Relaxed structures: amorphous Ca0.6Zr0.4O1.02N0.25 on GaN

The learned potential PET-MAD made the insulator by melting and quenching. DFT then relaxed each cell, the stacks only partly.

A periodic stack with two interfaces, and hydrogen caps where the channel is cut (Ca30Ga120H18N134O58Zr20), relaxed in r2SCAN:
380
Lattice="9.5674 5.5237 0 -9.5674 5.5237 0 0 0 48.7789" pbc="T T T"
Ga -0.115 5.625 0.049
Ga -3.378 5.67 0.039
Ga 4.79 8.236 0.336
Ga 1.53 2.772 0.39
N 8.02 4.666 0.535
N -3.156 1.822 0.582
N -0.093 1.895 0.645
N 4.786 4.513 0.555
N -7.863 4.673 0.586
N -1.721 4.715 0.627
N 3.195 7.261 0.582
N 0.069 7.461 0.634
N 3.143 1.895 0.722
N -4.814 4.548 0.717
N 1.481 4.637 0.681
N -3.106 7.458 0.708
Ga -7.959 4.615 2.535
Ga 4.794 4.586 2.529
Ga 7.981 4.609 2.511
Ga -3.158 1.824 2.57
Ga -0.038 1.83 2.596
Ga -1.615 4.611 2.563
Ga 1.58 4.627 2.635
Ga 3.166 7.344 2.588
Ga -3.169 7.384 2.615
Ga 0.003 7.389 2.57
Ga -4.787 4.61 2.654
Ga -6.368 7.363 2.655
N 0 0 3.237
N -4.784 2.762 3.237
N -1.595 2.762 3.237
N 1.595 2.762 3.237
N 4.784 2.762 3.237
N -6.378 5.524 3.237
N -3.189 5.524 3.237
N 0 5.524 3.237
N 3.189 5.524 3.237
N 6.378 5.524 3.237
N -1.595 8.286 3.237
N 1.595 8.286 3.237
Ga 0 0 5.194
Ga -4.784 2.762 5.194
Ga -1.595 2.762 5.194
Ga 1.595 2.762 5.194
Ga 4.784 2.762 5.194
Ga -6.378 5.524 5.194
Ga -3.189 5.524 5.194
Ga 0 5.524 5.194
Ga 3.189 5.524 5.194
Ga 6.378 5.524 5.194
Ga -1.595 8.286 5.194
Ga 1.595 8.286 5.194
N -3.189 1.841 5.835
N 0 1.841 5.835
N 3.189 1.841 5.835
N -7.973 4.603 5.835
N -4.784 4.603 5.835
N -1.595 4.603 5.835
N 1.595 4.603 5.835
N 4.784 4.603 5.835
N 7.973 4.603 5.835
N -3.189 7.365 5.835
N 0 7.365 5.835
N 3.189 7.365 5.835
Ga -3.189 1.841 7.792
Ga 0 1.841 7.792
Ga 3.189 1.841 7.792
Ga -7.973 4.603 7.792
Ga -4.784 4.603 7.792
Ga -1.595 4.603 7.792
Ga 1.595 4.603 7.792
Ga 4.784 4.603 7.792
Ga 7.973 4.603 7.792
Ga -3.189 7.365 7.792
Ga 0 7.365 7.792
Ga 3.189 7.365 7.792
N 0 0 8.432
N -4.784 2.762 8.432
N -1.595 2.762 8.432
N 1.595 2.762 8.432
N 4.784 2.762 8.432
N -6.378 5.524 8.432
N -3.189 5.524 8.432
N 0 5.524 8.432
N 3.189 5.524 8.432
N 6.378 5.524 8.432
N -1.595 8.286 8.432
N 1.595 8.286 8.432
Ga 0 0 10.389
Ga -4.784 2.762 10.389
Ga -1.595 2.762 10.389
Ga 1.595 2.762 10.389
Ga 4.784 2.762 10.389
Ga -6.378 5.524 10.389
Ga -3.189 5.524 10.389
Ga 0 5.524 10.389
Ga 3.189 5.524 10.389
Ga 6.378 5.524 10.389
Ga -1.595 8.286 10.389
Ga 1.595 8.286 10.389
N -3.189 1.841 11.029
N 0 1.841 11.029
N 3.189 1.841 11.029
N -7.973 4.603 11.029
N -4.784 4.603 11.029
N -1.595 4.603 11.029
N 1.595 4.603 11.029
N 4.784 4.603 11.029
N 7.973 4.603 11.029
N -3.189 7.365 11.029
N 0 7.365 11.029
N 3.189 7.365 11.029
H -3.189 1.841 12.049
H 0 1.841 12.049
H 3.189 1.841 12.049
H -7.973 4.603 12.049
H -1.595 4.603 12.049
H 4.784 4.603 12.049
H -3.189 7.365 12.049
H 0 7.365 12.049
H 3.189 7.365 12.049
H -3.189 1.841 16.009
H 0 1.841 16.009
H 3.189 1.841 16.009
H -7.973 4.603 16.009
H -1.595 4.603 16.009
H 4.784 4.603 16.009
H -3.189 7.365 16.009
H 0 7.365 16.009
H 3.189 7.365 16.009
N -3.189 1.841 17.029
N 0 1.841 17.029
N 3.189 1.841 17.029
N -7.973 4.603 17.029
N -4.784 4.603 17.029
N -1.595 4.603 17.029
N 1.595 4.603 17.029
N 4.784 4.603 17.029
N 7.973 4.603 17.029
N -3.189 7.365 17.029
N 0 7.365 17.029
N 3.189 7.365 17.029
Ga 0 0 17.669
Ga -4.784 2.762 17.669
Ga -1.595 2.762 17.669
Ga 1.595 2.762 17.669
Ga 4.784 2.762 17.669
Ga -6.378 5.524 17.669
Ga -3.189 5.524 17.669
Ga 0 5.524 17.669
Ga 3.189 5.524 17.669
Ga 6.378 5.524 17.669
Ga -1.595 8.286 17.669
Ga 1.595 8.286 17.669
N 0 0 19.626
N -4.784 2.762 19.626
N -1.595 2.762 19.626
N 1.595 2.762 19.626
N 4.784 2.762 19.626
N -6.378 5.524 19.626
N -3.189 5.524 19.626
N 0 5.524 19.626
N 3.189 5.524 19.626
N 6.378 5.524 19.626
N -1.595 8.286 19.626
N 1.595 8.286 19.626
Ga -3.189 1.841 20.266
Ga 0 1.841 20.266
Ga 3.189 1.841 20.266
Ga -7.973 4.603 20.266
Ga -4.784 4.603 20.266
Ga -1.595 4.603 20.266
Ga 1.595 4.603 20.266
Ga 4.784 4.603 20.266
Ga 7.973 4.603 20.266
Ga -3.189 7.365 20.266
Ga 0 7.365 20.266
Ga 3.189 7.365 20.266
N -3.189 1.841 22.223
N 0 1.841 22.223
N 3.189 1.841 22.223
N -7.973 4.603 22.223
N -4.784 4.603 22.223
N -1.595 4.603 22.223
N 1.595 4.603 22.223
N 4.784 4.603 22.223
N 7.973 4.603 22.223
N -3.189 7.365 22.223
N 0 7.365 22.223
N 3.189 7.365 22.223
Ga 0 0 22.863
Ga -4.784 2.762 22.863
Ga -1.595 2.762 22.863
Ga 1.595 2.762 22.863
Ga 4.784 2.762 22.863
Ga -6.378 5.524 22.863
Ga -3.189 5.524 22.863
Ga 0 5.524 22.863
Ga 3.189 5.524 22.863
Ga 6.378 5.524 22.863
Ga -1.595 8.286 22.863
Ga 1.595 8.286 22.863
N 0 0 24.82
N -4.784 2.762 24.82
N -1.595 2.762 24.82
N 1.595 2.762 24.82
N 4.784 2.762 24.82
N -6.378 5.524 24.82
N -3.189 5.524 24.82
N 0 5.524 24.82
N 3.189 5.524 24.82
N 6.378 5.524 24.82
N -1.595 8.286 24.82
N 1.595 8.286 24.82
Ga 0.021 1.838 25.412
Ga 3.208 1.872 25.423
Ga -4.755 4.584 25.435
Ga -1.601 4.639 25.41
Ga 6.353 7.342 25.424
Ga 1.577 10.105 25.438
Ga 1.604 4.616 25.516
Ga 4.77 4.619 25.54
Ga 3.181 7.345 25.547
Ga -3.19 7.386 25.512
Ga 0.003 7.351 25.534
Ga -1.598 10.109 25.469
N -1.687 4.63 27.344
N 0.009 1.874 27.377
N -7.974 4.608 27.417
N -4.764 4.572 27.392
N 6.378 7.325 27.378
N -6.306 7.383 27.38
N -1.545 10.069 27.388
N 1.599 4.568 27.452
N 4.783 4.662 27.49
N 0.028 7.265 27.509
N 3.182 7.336 27.499
N -3.184 7.418 27.459
Ga -1.626 2.784 27.622
Ga -6.345 5.527 27.642
Ga -0.02 0.022 28.011
Ga 1.657 2.739 28.04
Ga -0.06 5.353 28.137
Ga 6.453 5.49 28.082
Ga -3.236 5.587 28.124
Ga -1.541 8.234 28.149
Ga 4.787 8.244 28.117
Ga 4.815 2.84 28.184
Ga 1.604 8.267 28.19
Ga 3.147 5.496 28.381
O 0.007 0.25 29.806
O 1.827 2.295 29.809
O -0.397 4.702 29.849
O -4.512 2.725 29.891
O 6.917 5.509 29.851
O -3.423 5.736 29.899
O 4.698 3.131 29.99
O -1.362 8.239 30
O 1.617 8.484 29.996
N 2.894 5.35 30.262
Ca -0.218 2.556 30.703
Ca -7.609 5.442 30.879
Ca -3.103 3.938 31.028
Ca 0.774 6.379 30.96
Zr -1.214 10.019 30.975
Zr 2.846 3.389 31.25
Ca 5.262 5.262 31.238
Ca -3.632 7.429 31.305
Ca 3.373 7.864 31.286
O -5.935 6.865 31.889
O -1.854 2.174 32.24
O -2.662 9.421 32.208
O 1.105 3.308 32.347
O -6.68 4.204 32.439
O 0.158 10.588 32.409
O 4.96 6.901 32.757
O 3.995 4.121 32.894
N 1.824 6.806 33.123
N -3.814 4.397 33.282
Zr -5.672 5.519 33.481
Ca 0.266 1.612 33.82
Zr -3.056 2.376 33.764
Ca 1.278 9.031 33.872
Zr 3.45 6.095 33.962
O -4.132 7.064 34.221
Ca 0.431 5.015 34.272
Ca -2.361 8.781 34.313
O -1.232 6.704 34.355
O -7.012 6.992 34.423
O -1.517 3.704 34.588
Zr 3.864 2.948 34.702
Zr -2.715 5.439 34.714
O 2.572 4.527 35.056
O -6.317 4.589 35.288
O 7.106 6.611 35.332
O -0.483 9.436 35.367
N 4.203 7.332 35.529
O 5.455 4.204 35.565
O 0.201 1.459 36.117
O -3.392 4.729 36.47
Zr -5.065 3.633 36.648
O 0.09 5.081 36.605
Zr 5.486 6.185 36.627
Zr 8.73 5.355 36.686
O 3.803 2.394 36.803
Ca -7.308 6.108 36.772
Ca -0.302 7.277 36.819
Ca -1.311 3.278 36.909
Ca 2.087 4.347 37.202
O -2.376 7.69 37.433
Zr 5.575 3.267 37.54
O -3.749 2.275 37.793
O 6.996 5.096 37.834
O 0.542 10.24 37.851
O 4.213 5.062 37.98
O -6.031 4.422 38.161
O -0.708 2.275 38.972
O 0.396 7.291 39.134
O 1.764 4.257 39.412
Ca -5.146 6.203 39.371
Ca 1.7 9.416 39.487
N -4.307 8.449 39.559
O -7.279 6.526 39.748
Ca 6.876 6.866 39.665
Ca -1.821 7.988 39.761
Zr 3.926 4.384 39.97
Zr 0.805 2.257 40.253
Zr 0.462 5.663 40.339
N -1.536 5.943 40.942
O 5.197 5.545 40.966
O -4.716 5.467 41.431
O -2.772 2.704 41.607
O 3.223 3.319 41.672
O 0.458 3.898 41.678
O 1.867 6.257 41.691
N 0.198 1.001 41.772
Zr -2.94 4.683 41.806
O -1.777 9.011 41.855
N 1.429 9.378 41.867
Ca -6.877 5.904 42.182
Ca 5.458 3.43 42.366
Zr -0.357 10.25 42.591
Ca 5.558 6.708 42.82
Zr 2.124 4.452 43.046
Ca -0.752 2.6 43.087
Ca -1.46 7.047 43.111
Zr 1.963 7.832 43.094
O -2.223 4.896 43.662
O 3.797 7.795 43.762
O 4.053 4.739 43.868
O 7.671 5.888 43.876
O 1.338 3.102 44.235
O -3.433 7.781 44.227
N 1.223 6.204 44.444
O -6.694 5.782 44.518
N 0.278 9.076 44.463
Ca -5.471 7.479 45.258
Ca -2.47 9.473 45.324
Ca 3.695 6.207 45.537
Zr -7.961 4.757 45.653
Ca -2.441 5.18 45.86
Zr 0.392 7.448 45.915
Ca -1.549 1.155 45.988
Ca 0.806 4.041 46.127
N -1.616 3.257 46.717
N 0.526 0.411 46.836
O 6.215 5.521 46.786
O -1.452 8.207 46.849
N 1.943 8.448 46.788
O 2.858 4.727 46.992
O -0.26 5.789 46.997
N -4.774 6.471 47.452
Ga -1.642 2.928 48.545
Ga 0.098 0.076 48.633
Ga 6.351 5.491 48.62
Ga 3.14 5.348 48.692
Ga -6.234 5.646 48.691
Ga -4.765 8.122 48.729
Ga -1.534 8.336 48.695
Ga 1.686 8.357 48.679
